Relaxed crystal structures

Cr2C (Pnnm), no spin, relaxed in r2SCAN:
{"group": "Pnnm", "cell": {"a": 4.279, "b": 4.806, "c": 2.807}, "sites": [["Cr", "4g", 0.2364, 0.3528, 0], ["C", "2a", 0, 0, 0]]}

Cr2C (Pnnm), relaxed in PBEsol:
{"group": "Pnnm", "cell": {"a": 4.275, "b": 4.773, "c": 2.792}, "sites": [["Cr", "4g", 0.2385, 0.3509, 0], ["C", "2a", 0, 0, 0]]}

Re2C (Pbcn), relaxed in r2SCAN:
{"group": "Pbcn", "cell": {"a": 4.995, "b": 5.709, "c": 4.987}, "sites": [["Re", "8d", 0.2273, 0.1008, 0.0775], ["C", "4c", 0, 0.3687, 0.25]]}
